Relaxed structures from a DFT study of a Ge dangling bond (backed by two Si and one Ge) near the interface of SiO2 on relaxed Si0.25Ge0.75(001)

They can include metastable forms and reference structures, such as a clean host or a free molecule. Learned potentials proposed many of the starting structures, and made any amorphous part.

A reaction's end (Ge70H5O72Si66, charge +1), relaxed in r2SCAN:
213
Lattice="11.2212 0 0 0 11.2212 0 0.0683 0.5976 30.4881" pbc="T T T"
O 10.594 5.558 0.117
O 11.147 0.32 0.358
O 3.582 11.128 0.449
Ge 6.682 1.178 0.501
Ge 1.681 7.429 0.48
O 5.378 9.304 0.469
Si 4.802 4.822 0.712
Si 6.688 6.384 0.722
Si 0.979 1.49 0.815
Si 10.09 10.377 0.825
Si 9.642 4.493 0.892
Si 5.891 8.372 1.718
Si 2.769 0.383 1.823
Ge 5.679 2.94 1.926
Ge 2.914 5.82 1.866
Ge 8.35 0.193 2.029
Ge 0.108 8.649 1.956
Ge 11.057 3.038 2.11
Ge 8.318 5.754 2.32
Ge 4.182 1.611 3.328
Ge 1.464 4.413 3.325
Ge 4.304 7.267 3.283
Ge 7.056 9.826 3.32
Ge 1.587 10.029 3.313
Ge 9.869 7.277 3.413
Ge 9.716 1.599 3.517
Ge 7.02 4.197 3.586
Ge 0.043 0.14 4.743
Si 2.836 3.015 4.749
Si 2.922 8.627 4.741
Ge 5.593 11.311 4.683
Ge 0.036 5.79 4.769
Ge 5.575 5.75 4.785
Si 8.486 8.618 4.818
Si 8.444 2.946 4.986
Ge 1.442 1.604 6.123
Ge 1.478 7.228 6.115
Ge 7.069 7.175 6.134
Ge 7.001 1.493 6.183
Si 4.182 4.37 6.168
Si 9.867 4.388 6.196
Si 4.237 9.979 6.151
Si 9.861 9.986 6.167
Ge 2.852 0.168 7.533
Ge 5.595 2.966 7.544
Ge 5.642 8.6 7.532
Ge 0.036 2.99 7.561
Ge 2.825 5.78 7.554
Ge 8.465 5.774 7.567
Ge 0.033 8.599 7.551
Ge 8.465 11.35 7.573
Ge 4.21 1.585 9.002
Ge 9.845 1.583 8.979
Ge 7.056 4.341 8.971
Ge 1.443 4.369 8.995
Ge 4.228 7.204 8.963
Ge 9.834 7.205 8.997
Ge 1.456 9.986 8.982
Ge 7.058 9.958 8.995
Si 2.849 3.002 10.387
Si 8.477 2.979 10.367
Ge 11.218 5.747 10.392
Ge 5.617 5.761 10.361
Si 2.864 8.604 10.369
Si 8.439 8.595 10.39
Ge 5.641 11.384 10.396
Ge 11.242 11.378 10.4
Ge 1.451 7.185 11.726
Si 4.239 9.971 11.748
Si 9.811 9.968 11.739
Ge 1.46 1.617 11.776
Ge 7.096 1.607 11.773
Si 9.82 4.337 11.768
Si 4.222 4.371 11.75
Ge 7.03 7.188 11.76
Ge 5.677 3.067 13.144
Ge 8.423 5.73 13.132
Ge 11.184 8.549 13.085
Ge 2.886 11.386 13.134
Ge 11.241 3.006 13.2
Ge 2.844 5.756 13.154
Ge 5.589 8.584 13.179
Ge 8.488 11.373 13.181
Ge 1.397 9.954 14.429
Ge 4.361 1.579 14.535
Ge 9.831 7.094 14.542
Ge 9.828 1.628 14.636
Ge 4.147 7.192 14.623
Ge 7.08 9.932 14.575
Ge 1.417 4.423 14.658
Ge 7.009 4.467 14.679
Si 3.066 3.122 15.838
Si 8.5 8.526 15.917
Si 2.654 8.564 15.921
Ge 11.24 11.306 15.948
Si 8.421 3.031 16.003
Ge 5.763 11.386 16.006
Ge 11.222 5.826 16.139
Ge 5.601 5.957 16.128
H 2.24 2.107 16.831
Si 10.281 9.477 17.13
Ge 3.838 10.274 17.058
Si 1.934 0.505 17.304
Si 0.822 7.822 17.277
Si 7.216 1.564 17.37
Si 4.328 4.369 17.412
Si 7.082 7.402 17.433
Ge 9.91 4.203 17.498
H 10.935 3.154 17.958
O 8.416 0.903 18.302
O 7.756 6.276 18.38
O 3.284 5.098 18.486
O 6.514 8.564 18.456
H 4.045 9.923 18.524
Si 5.524 2.658 18.566
O 9.87 9.929 18.66
O 1.844 0.659 18.933
O 4.311 1.592 18.915
O 1.01 7.702 18.922
Si 8.88 5.492 19.236
Si 9.003 11.082 19.402
O 2.234 3.018 19.738
Si 2.375 4.608 19.744
O 0.892 5.218 19.658
Si 2.925 1.573 19.754
O 9.939 6.591 19.804
O 6.13 3.144 19.982
Si 0.321 6.698 19.998
Si 6.658 9.152 19.966
O 7.699 10.384 20.066
O 9.978 0.616 20.469
O 8.126 4.78 20.485
O 5.201 9.666 20.482
Si 6.681 4.258 21.007
O 5.587 5.45 21.035
O 7.147 7.989 20.996
O 3.012 5.05 21.147
O 3.23 1.075 21.239
O 3.919 7.495 21.258
O 0.68 7.148 21.496
Si 4.211 5.965 21.701
Si 4.399 8.972 21.723
Si 10.575 11.473 21.949
O 3.126 9.851 22.163
O 10.089 9.95 22.164
O 0.97 11.489 22.165
O 6.839 3.518 22.414
Si 2.574 11.366 22.392
Si 6.933 7.979 22.611
O 5.517 8.749 22.902
O 9.911 1.239 23.031
Si 0.508 6.9 23.085
O 6.913 6.468 23.167
O 4.213 5.821 23.308
O 11.038 5.474 23.389
O 8.136 8.707 23.354
Si 9.665 9.148 23.493
O 10.733 7.984 23.722
O 3.107 0.626 23.837
O 1.935 7.008 23.815
Si 6.568 3.058 23.936
O 5.182 2.249 24.077
O 7.713 2 24.35
Si 9.325 1.953 24.359
O 9.843 3.459 24.358
Si 3.214 6.303 24.496
Si 10.147 4.992 24.654
Si 7.191 5.928 24.678
O 6.585 4.426 24.825
O 8.793 5.854 24.846
O 9.678 10.082 24.773
Si 4.085 1.385 24.891
O 2.8 5.008 25.349
O 3.95 7.385 25.435
O 9.808 1.222 25.72
O 3.174 2.431 25.707
O 6.543 7.003 25.714
O 10.993 5.135 26.014
Si 10.23 10.91 26.004
O 4.778 11.59 25.959
O 0.623 10.789 26.117
Si 3.216 3.874 26.413
Si 5.2 7.596 26.444
O 5.225 9.161 26.874
O 4.66 4.182 27.066
Si 4.518 10.588 27.223
O 9.584 10.285 27.352
O 2.911 10.444 27.377
Si 1.428 11.034 27.509
O 2.188 3.857 27.632
Si 10.742 5.084 27.602
O 1.327 1.385 27.827
O 5.009 6.707 27.785
O 9.237 5.595 27.943
O 10.946 3.568 28.176
Si 5.244 5.157 28.209
O 6.808 4.761 28.328
O 0.59 6.108 28.276
Si 1.183 2.876 28.404
Si 10.3 9.753 28.7
O 0.64 10.227 28.674
O 5.048 11.17 28.66
O 10.337 8.156 28.892
Si 8.077 5.439 29.055
Si 0.185 7.085 29.508
O 4.526 4.961 29.647
H 7.441 2.328 29.749
O 7.538 6.838 29.728
O 9.493 10.402 29.935
O 1.58 2.851 29.964
O 8.674 4.485 30.245
Si 5.106 11.345 30.293
H 2.756 9.05 30.447

A reaction's end (Ge70H5O72Si66, charge +1), relaxed in r2SCAN:
213
Lattice="11.2212 0 0 0 11.2212 0 0.0683 0.5976 30.4881" pbc="T T T"
O 10.574 5.571 0.107
O 11.14 0.319 0.356
O 3.574 11.124 0.45
Ge 6.675 1.175 0.502
Ge 1.672 7.426 0.476
O 5.371 9.3 0.473
Si 4.795 4.819 0.71
Si 6.682 6.379 0.72
Si 0.972 1.489 0.811
Si 10.083 10.374 0.82
Si 9.639 4.496 0.888
Si 5.885 8.366 1.719
Si 2.76 0.379 1.822
Ge 5.669 2.936 1.925
Ge 2.905 5.816 1.862
Ge 8.343 0.187 2.026
Ge 0.099 8.644 1.952
Ge 11.051 3.038 2.105
Ge 8.31 5.748 2.32
Ge 4.174 1.605 3.326
Ge 1.458 4.407 3.324
Ge 4.295 7.26 3.279
Ge 7.05 9.82 3.319
Ge 1.578 10.024 3.309
Ge 9.861 7.272 3.412
Ge 9.708 1.596 3.509
Ge 7.011 4.191 3.583
Ge 0.032 0.134 4.735
Si 2.827 3.007 4.749
Si 2.912 8.62 4.736
Ge 5.585 11.303 4.681
Ge 5.565 5.743 4.782
Ge 0.028 5.783 4.766
Si 8.478 8.61 4.817
Si 8.435 2.938 4.981
Ge 1.431 1.593 6.119
Ge 1.469 7.221 6.112
Ge 7.058 7.165 6.131
Si 4.227 9.97 6.147
Ge 6.993 1.484 6.179
Si 4.173 4.362 6.166
Si 9.858 4.379 6.192
Si 9.854 9.979 6.162
Ge 2.836 0.153 7.529
Ge 5.586 2.956 7.54
Ge 0.024 8.591 7.547
Ge 5.628 8.588 7.528
Ge 0.026 2.979 7.556
Ge 2.816 5.772 7.552
Ge 8.452 5.761 7.564
Ge 8.458 11.341 7.568
Ge 4.191 1.577 8.989
Ge 9.836 1.571 8.978
Ge 7.046 4.329 8.972
Ge 1.432 4.359 8.989
Ge 4.219 7.192 8.967
Ge 9.823 7.193 8.988
Ge 7.048 9.947 8.984
Ge 1.449 9.965 8.986
Si 2.84 2.997 10.383
Si 8.466 2.965 10.367
Ge 5.603 5.745 10.365
Ge 11.203 5.734 10.383
Si 2.849 8.579 10.382
Si 8.425 8.58 10.379
Ge 5.617 11.369 10.373
Ge 11.238 11.366 10.395
Ge 7.054 1.597 11.749
Ge 1.444 7.138 11.74
Si 4.233 9.958 11.742
Si 9.802 9.95 11.721
Ge 1.455 1.608 11.769
Si 9.812 4.328 11.765
Si 4.206 4.361 11.761
Ge 7.02 7.174 11.756
Ge 8.412 5.718 13.133
Ge 11.166 8.518 13.068
Ge 8.433 11.341 13.13
Ge 2.915 11.409 13.124
Ge 11.249 3.009 13.193
Ge 5.659 3.056 13.15
Ge 2.815 5.702 13.198
Ge 5.572 8.561 13.174
Ge 1.426 9.938 14.36
Ge 9.743 1.651 14.545
Ge 4.357 1.6 14.572
Ge 9.832 7.064 14.55
Ge 4.123 7.181 14.626
Ge 7.073 9.898 14.567
Ge 1.436 4.332 14.734
Ge 6.983 4.471 14.682
Ge 11.029 11.151 15.697
Si 8.466 8.473 15.92
Si 2.637 8.585 15.909
Si 2.942 2.911 16.044
Si 8.404 3.037 15.996
Ge 5.778 11.361 15.992
Ge 11.228 5.794 16.147
Ge 5.548 5.93 16.145
H 0.776 0.836 16.758
Ge 3.831 10.292 17.034
Si 10.25 9.413 17.13
Si 2.299 0.916 17.249
Si 7.225 1.544 17.347
Si 0.83 7.805 17.265
Si 4.292 4.318 17.417
Si 7.034 7.369 17.448
Ge 9.894 4.197 17.514
H 10.915 3.146 17.978
O 8.446 0.905 18.275
O 7.725 6.252 18.397
O 3.299 5.078 18.523
O 6.493 8.548 18.468
H 4.003 9.953 18.51
Si 5.597 2.695 18.565
O 9.919 9.957 18.641
O 1.978 0.793 18.864
O 1.051 7.708 18.907
O 4.408 1.651 19.034
Si 8.886 5.519 19.252
Si 9.028 11.094 19.383
O 0.892 5.23 19.669
O 9.957 6.648 19.735
Si 2.995 1.625 19.827
Si 2.386 4.643 19.795
O 2.291 3.057 19.902
O 6.328 3.204 19.911
Si 0.334 6.722 19.982
Si 6.666 9.164 19.965
O 7.726 10.38 20.03
O 9.998 0.624 20.458
O 5.227 9.709 20.503
O 8.188 4.884 20.575
Si 6.741 4.292 21.019
O 5.582 5.421 21.035
O 7.161 8.008 21.003
O 2.985 5.158 21.188
O 3.263 1.046 21.284
O 3.997 7.526 21.279
O 0.662 7.183 21.484
Si 4.243 5.992 21.726
Si 4.442 9.006 21.751
Si 10.586 11.48 21.943
O 3.146 9.842 22.207
O 10.081 9.964 22.158
O 0.981 11.476 22.17
O 6.847 3.507 22.407
Si 2.581 11.352 22.426
Si 6.958 7.991 22.619
O 5.565 8.796 22.927
O 9.928 1.259 23.018
Si 0.525 6.927 23.076
O 6.908 6.473 23.158
O 4.254 5.836 23.332
O 11.034 5.513 23.384
O 8.181 8.671 23.371
Si 9.691 9.165 23.498
O 10.793 8.034 23.741
O 1.965 7.009 23.782
O 3.098 0.624 23.872
Si 6.577 3.054 23.932
O 5.191 2.245 24.076
O 7.725 1.998 24.346
Si 9.339 1.972 24.345
O 9.836 3.485 24.326
Si 3.225 6.31 24.499
Si 10.145 5.015 24.642
Si 7.189 5.933 24.671
O 6.597 4.425 24.816
O 8.791 5.876 24.841
O 9.677 10.119 24.763
Si 4.094 1.391 24.903
O 2.791 5.015 25.342
O 3.939 7.393 25.455
O 9.838 1.254 25.709
O 3.185 2.444 25.712
O 6.533 7.002 25.708
O 10.988 5.137 26.006
Si 10.241 10.938 25.997
O 4.792 11.603 25.973
O 0.632 10.797 26.11
Si 3.216 3.889 26.411
Si 5.201 7.603 26.449
O 5.236 9.169 26.873
O 4.661 4.208 27.055
Si 4.525 10.593 27.227
O 9.591 10.314 27.343
O 2.917 10.444 27.373
Si 1.436 11.039 27.503
O 2.191 3.866 27.634
Si 10.738 5.083 27.594
O 1.34 1.391 27.821
O 5.021 6.722 27.796
O 9.233 5.591 27.938
O 10.947 3.566 28.165
Si 5.245 5.168 28.21
O 6.806 4.759 28.329
O 0.585 6.106 28.272
Si 1.186 2.88 28.399
Si 10.303 9.763 28.687
O 0.643 10.235 28.668
O 5.049 11.17 28.666
O 10.339 8.165 28.867
Si 8.076 5.436 29.054
Si 0.177 7.09 29.497
O 4.521 4.962 29.644
H 7.43 2.324 29.748
O 7.538 6.835 29.728
O 9.492 10.4 29.927
O 1.574 2.851 29.961
O 8.673 4.48 30.242
Si 5.101 11.342 30.299
H 2.75 9.048 30.448

A reaction's end (Ge70H5O72Si66, charge +1), relaxed in r2SCAN:
213
Lattice="11.2212 0 0 0 11.2212 0 0.0683 0.5976 30.4881" pbc="T T T"
O 10.606 5.544 0.104
O 11.148 0.322 0.359
O 3.582 11.137 0.443
Ge 6.687 1.177 0.5
Ge 1.684 7.428 0.474
O 5.375 9.308 0.475
Si 4.805 4.82 0.713
Si 6.686 6.386 0.72
Si 0.975 1.494 0.82
Si 10.09 10.38 0.827
Si 9.644 4.493 0.885
Si 5.894 8.373 1.719
Si 2.772 0.388 1.82
Ge 5.687 2.941 1.927
Ge 2.918 5.821 1.864
Ge 8.354 0.195 2.033
Ge 0.115 8.65 1.951
Ge 11.055 3.041 2.115
Ge 8.324 5.759 2.313
Ge 4.191 1.611 3.326
Ge 1.47 4.412 3.324
Ge 4.311 7.265 3.282
Ge 7.063 9.824 3.321
Ge 1.596 10.03 3.308
Ge 9.879 7.278 3.41
Ge 9.721 1.599 3.522
Ge 7.032 4.199 3.582
Ge 0.055 0.141 4.741
Ge 5.604 0.091 4.682
Si 2.846 3.015 4.748
Si 2.932 8.63 4.738
Ge 0.048 5.793 4.767
Ge 5.587 5.751 4.783
Si 8.499 8.619 4.818
Si 8.454 2.949 4.988
Ge 1.457 1.603 6.124
Ge 1.492 7.23 6.114
Ge 7.083 7.174 6.133
Si 4.25 9.979 6.149
Ge 7.013 1.492 6.183
Si 4.196 4.37 6.167
Si 9.882 4.391 6.194
Si 9.877 9.986 6.165
Ge 2.869 0.167 7.535
Ge 5.608 2.965 7.545
Ge 5.658 8.602 7.528
Ge 0.054 2.996 7.557
Ge 2.843 5.783 7.553
Ge 8.481 5.774 7.568
Ge 0.052 8.602 7.551
Ge 8.483 11.352 7.572
Ge 4.226 1.585 9.004
Ge 9.865 1.588 8.974
Ge 7.075 4.337 8.97
Ge 1.465 4.369 8.994
Ge 4.251 7.204 8.963
Ge 9.854 7.206 8.993
Ge 1.48 9.981 8.986
Ge 7.075 9.958 8.991
Si 2.871 3.006 10.391
Si 8.493 2.974 10.37
Ge 11.239 5.749 10.389
Ge 5.642 5.76 10.358
Si 2.89 8.597 10.377
Si 8.46 8.596 10.385
Ge 0.051 11.392 10.389
Ge 5.663 11.385 10.395
Ge 1.479 7.169 11.734
Si 9.831 9.989 11.714
Ge 1.49 1.616 11.782
Ge 7.11 1.605 11.782
Si 9.845 4.337 11.761
Si 4.251 4.374 11.752
Ge 7.058 7.183 11.758
Si 4.268 9.97 11.75
Ge 11.229 8.593 13.044
Ge 8.453 5.723 13.135
Ge 2.938 11.402 13.14
Ge 0.03 3.004 13.197
Ge 5.692 3.064 13.156
Ge 2.87 5.739 13.175
Ge 5.621 8.575 13.176
Ge 8.509 11.37 13.179
Ge 1.418 9.988 14.413
Ge 9.865 7.147 14.489
Ge 4.378 1.61 14.57
Ge 9.875 1.597 14.637
Ge 4.176 7.195 14.627
Ge 7.127 9.905 14.573
Ge 1.529 4.29 14.674
Ge 7.02 4.484 14.687
Ge 0.291 6.031 15.928
Si 8.549 8.518 15.946
Si 2.717 8.634 15.896
Si 8.392 2.963 15.972
Ge 5.783 11.344 15.977
Ge 0.121 11.367 15.968
Si 2.939 2.867 16.063
Ge 5.582 5.929 16.149
H 10.472 5.16 16.97
Ge 3.814 10.386 17.041
Si 2.084 0.865 17.147
Si 10.326 9.548 17.124
Si 7.194 1.509 17.348
Si 0.907 7.954 17.288
Si 4.297 4.309 17.402
Si 7.082 7.375 17.437
Ge 9.685 3.918 17.762
H 10.872 3.028 18.138
O 8.432 0.913 18.293
O 7.745 6.227 18.385
O 3.319 5.088 18.511
O 6.52 8.533 18.467
H 4.017 10.008 18.503
Si 5.589 2.692 18.565
O 9.895 9.949 18.663
O 1.92 0.798 18.804
O 1.065 7.735 18.92
O 4.411 1.67 19.084
Si 8.833 5.529 19.342
Si 9.007 11.088 19.397
O 0.882 5.235 19.581
O 9.961 6.634 19.702
Si 2.944 1.614 19.765
O 2.249 3.056 19.833
Si 2.37 4.638 19.75
O 6.402 3.253 19.851
Si 0.339 6.716 19.956
Si 6.655 9.154 19.965
O 7.698 10.383 20.041
O 9.964 0.63 20.475
O 5.204 9.681 20.486
O 8.137 4.976 20.689
Si 6.694 4.302 21.036
O 5.512 5.399 21.025
O 7.149 8.001 21.008
O 3.161 1.041 21.239
O 2.921 5.146 21.167
O 3.941 7.515 21.265
O 0.65 7.131 21.472
Si 4.176 5.982 21.714
Si 4.404 8.993 21.732
Si 10.538 11.465 21.959
O 3.117 9.841 22.184
O 10.01 9.954 22.157
O 0.927 11.437 22.199
O 6.773 3.476 22.399
Si 2.534 11.345 22.405
Si 6.92 7.979 22.621
O 5.52 8.775 22.913
O 9.884 1.245 23.036
Si 0.485 6.888 23.064
O 6.869 6.457 23.153
O 4.199 5.826 23.318
O 10.993 5.474 23.37
O 8.126 8.665 23.398
Si 9.645 9.142 23.497
O 10.736 7.995 23.699
O 3.066 0.622 23.847
O 1.911 6.981 23.799
Si 6.531 3.041 23.934
O 5.146 2.237 24.083
O 7.682 1.99 24.347
Si 9.295 1.952 24.364
O 9.803 3.461 24.363
Si 3.187 6.295 24.5
Si 10.113 4.997 24.645
Si 7.156 5.922 24.667
O 6.559 4.416 24.809
O 8.758 5.859 24.836
O 9.68 10.08 24.772
Si 4.051 1.372 24.899
O 2.785 4.994 25.349
O 3.907 7.384 25.445
O 9.779 1.221 25.724
O 3.151 2.419 25.725
O 6.501 6.993 25.701
O 10.97 5.146 25.998
Si 10.216 10.913 26.009
O 4.756 11.577 25.958
O 0.61 10.804 26.125
Si 3.205 3.867 26.419
Si 5.166 7.589 26.444
O 5.2 9.152 26.877
O 4.654 4.173 27.064
Si 4.502 10.583 27.229
O 9.571 10.281 27.354
O 2.895 10.449 27.391
Si 1.413 11.043 27.519
O 2.182 3.864 27.643
Si 10.731 5.096 27.589
O 1.312 1.393 27.842
O 4.988 6.699 27.784
O 9.227 5.604 27.936
O 10.937 3.58 28.166
Si 5.236 5.15 28.209
O 6.803 4.763 28.322
O 0.582 6.122 28.255
Si 1.17 2.887 28.41
Si 10.287 9.753 28.705
O 0.625 10.23 28.679
O 5.046 11.165 28.659
O 10.326 8.158 28.903
Si 8.071 5.442 29.05
Si 0.186 7.086 29.5
O 4.527 4.951 29.65
H 7.448 2.325 29.748
O 7.532 6.841 29.723
O 9.483 10.408 29.939
O 1.563 2.868 29.97
O 8.671 4.489 30.239
Si 5.107 11.346 30.292
H 2.758 9.049 30.438

A reaction's end (Ge70H5O72Si66, charge +1), relaxed in r2SCAN:
213
Lattice="11.2212 0 0 0 11.2212 0 0.0683 0.5976 30.4881" pbc="T T T"
O 10.587 5.559 0.101
O 11.145 0.314 0.358
O 3.579 11.124 0.446
Ge 6.682 1.171 0.501
Ge 1.678 7.421 0.473
O 5.377 9.299 0.465
Si 4.801 4.814 0.713
Si 6.687 6.376 0.721
Si 0.974 1.486 0.816
Si 10.088 10.37 0.823
Si 9.646 4.492 0.886
Si 5.89 8.366 1.714
Si 2.767 0.376 1.821
Ge 5.678 2.932 1.927
Ge 2.911 5.812 1.863
Ge 8.349 0.184 2.029
Ge 0.107 8.64 1.952
Ge 11.055 3.035 2.111
Ge 8.319 5.746 2.318
Ge 4.183 1.6 3.327
Ge 1.466 4.404 3.327
Ge 4.304 7.258 3.279
Ge 7.056 9.815 3.319
Ge 1.587 10.02 3.309
Ge 9.871 7.267 3.414
Ge 9.716 1.591 3.516
Ge 7.022 4.187 3.583
Ge 0.044 0.13 4.739
Si 2.922 8.617 4.738
Ge 5.594 11.299 4.683
Si 2.837 3.002 4.751
Ge 5.576 5.739 4.782
Ge 0.039 5.779 4.771
Si 8.488 8.607 4.819
Si 8.443 2.935 4.985
Ge 1.444 1.589 6.125
Ge 1.482 7.218 6.117
Ge 7.07 7.161 6.134
Ge 7.003 1.48 6.183
Si 4.185 4.358 6.167
Si 9.868 4.374 6.196
Si 4.238 9.966 6.151
Si 9.865 9.974 6.165
Ge 2.853 0.15 7.536
Ge 5.596 2.952 7.544
Ge 5.642 8.584 7.53
Ge 0.035 2.974 7.56
Ge 2.83 5.767 7.555
Ge 8.468 5.759 7.569
Ge 0.039 8.589 7.552
Ge 8.47 11.336 7.573
Ge 4.21 1.571 9.001
Ge 9.851 1.562 8.986
Ge 7.061 4.324 8.972
Ge 1.441 4.354 8.989
Ge 4.234 7.189 8.969
Ge 9.841 7.19 8.994
Ge 7.062 9.941 8.989
Ge 1.464 9.966 8.993
Si 2.842 2.989 10.38
Si 8.48 2.96 10.371
Ge 5.624 5.743 10.365
Ge 11.226 5.736 10.393
Si 2.867 8.577 10.385
Si 8.445 8.577 10.385
Ge 0.032 11.361 10.411
Ge 5.643 11.363 10.387
Si 4.207 4.364 11.74
Si 9.82 9.939 11.739
Si 4.249 9.953 11.748
Ge 1.472 1.604 11.787
Ge 7.091 1.584 11.767
Si 9.83 4.322 11.763
Ge 1.461 7.15 11.754
Ge 7.043 7.171 11.761
Ge 5.631 3.025 13.112
Ge 8.441 5.712 13.137
Ge 11.194 8.524 13.101
Ge 2.912 11.375 13.137
Ge 0.036 3.018 13.204
Ge 2.848 5.72 13.197
Ge 5.602 8.562 13.178
Ge 8.485 11.344 13.166
Ge 1.403 9.956 14.418
Ge 4.345 1.589 14.565
Ge 9.885 1.566 14.599
Ge 6.941 4.466 14.618
Ge 9.839 7.067 14.576
Ge 4.162 7.188 14.638
Ge 7.103 9.898 14.574
Ge 1.488 4.325 14.717
Si 8.242 2.839 15.803
Si 8.525 8.52 15.945
Si 2.698 8.615 15.916
Si 2.914 2.861 16.046
Ge 0.112 11.348 15.967
Ge 5.754 11.335 15.98
Ge 0.141 5.871 16.133
Ge 5.578 5.918 16.155
H 9.025 3.833 16.803
Si 2.069 0.867 17.145
Si 10.32 9.525 17.116
Ge 3.787 10.376 17.05
Si 0.886 7.901 17.278
Si 7.166 1.498 17.366
Si 4.264 4.308 17.385
Si 7.092 7.372 17.442
Ge 10.262 4.431 17.82
H 10.964 3.099 18.083
O 8.43 0.923 18.276
O 7.819 6.252 18.383
O 3.256 5.088 18.475
O 6.507 8.512 18.479
H 4.008 10.027 18.516
Si 5.568 2.72 18.57
O 9.895 9.951 18.651
O 1.899 0.82 18.804
O 1.067 7.785 18.932
O 4.377 1.725 19.104
Si 8.913 5.644 19.393
Si 9.011 11.095 19.378
O 0.844 5.303 19.619
Si 2.337 4.666 19.743
Si 2.902 1.653 19.769
O 2.176 3.087 19.833
O 6.406 3.273 19.842
O 9.96 6.788 19.877
Si 0.357 6.82 20.018
Si 6.658 9.161 19.963
O 7.699 10.392 20.019
O 9.97 0.63 20.46
O 5.213 9.7 20.486
O 8.169 4.982 20.664
Si 6.718 4.323 21.02
O 5.533 5.421 21.019
O 7.155 8.018 21.017
O 2.936 5.168 21.138
O 3.128 1.085 21.243
O 3.956 7.534 21.266
O 0.752 7.206 21.519
Si 4.19 5.997 21.703
Si 4.412 9.014 21.732
Si 10.535 11.467 21.947
O 10.001 9.956 22.148
O 3.123 9.866 22.171
O 0.92 11.434 22.207
O 6.798 3.502 22.389
Si 2.53 11.364 22.405
Si 6.921 7.999 22.63
O 5.525 8.802 22.917
O 9.877 1.25 23.016
Si 0.525 6.94 23.102
O 6.861 6.478 23.16
O 4.19 5.827 23.305
O 11.034 5.517 23.371
O 8.132 8.67 23.413
Si 9.647 9.163 23.502
O 10.751 8.031 23.723
O 3.076 0.635 23.843
Si 6.547 3.061 23.924
O 1.935 7.033 23.859
O 5.168 2.243 24.07
O 7.705 2.023 24.349
Si 9.317 1.974 24.347
O 9.847 3.477 24.314
Si 3.214 6.306 24.512
Si 10.141 5.01 24.626
Si 7.174 5.934 24.666
O 6.564 4.434 24.804
O 8.778 5.86 24.807
O 9.671 10.121 24.763
Si 4.071 1.382 24.89
O 2.796 5.006 25.353
O 3.962 7.379 25.45
O 9.81 1.254 25.711
O 3.174 2.432 25.716
O 6.549 7.003 25.721
O 10.976 5.145 25.994
Si 10.228 10.94 26
O 4.771 11.585 25.951
O 0.621 10.809 26.111
Si 3.218 3.876 26.419
Si 5.21 7.596 26.457
O 5.231 9.163 26.879
O 4.665 4.19 27.061
Si 4.516 10.588 27.221
O 9.584 10.309 27.345
O 2.908 10.44 27.37
Si 1.428 11.04 27.504
O 2.196 3.863 27.643
Si 10.736 5.086 27.585
O 1.336 1.39 27.829
O 5.024 6.709 27.799
O 9.231 5.591 27.932
O 10.947 3.569 28.153
Si 5.248 5.154 28.214
O 6.81 4.749 28.331
O 0.584 6.11 28.259
Si 1.182 2.881 28.403
Si 10.298 9.759 28.69
O 0.638 10.231 28.666
O 5.044 11.172 28.657
O 10.336 8.161 28.872
Si 8.079 5.431 29.053
Si 0.181 7.087 29.493
O 4.526 4.952 29.648
H 7.442 2.32 29.749
O 7.54 6.829 29.727
O 9.492 10.399 29.93
O 1.564 2.857 29.966
O 8.681 4.476 30.239
Si 5.105 11.341 30.291
H 2.754 9.044 30.444
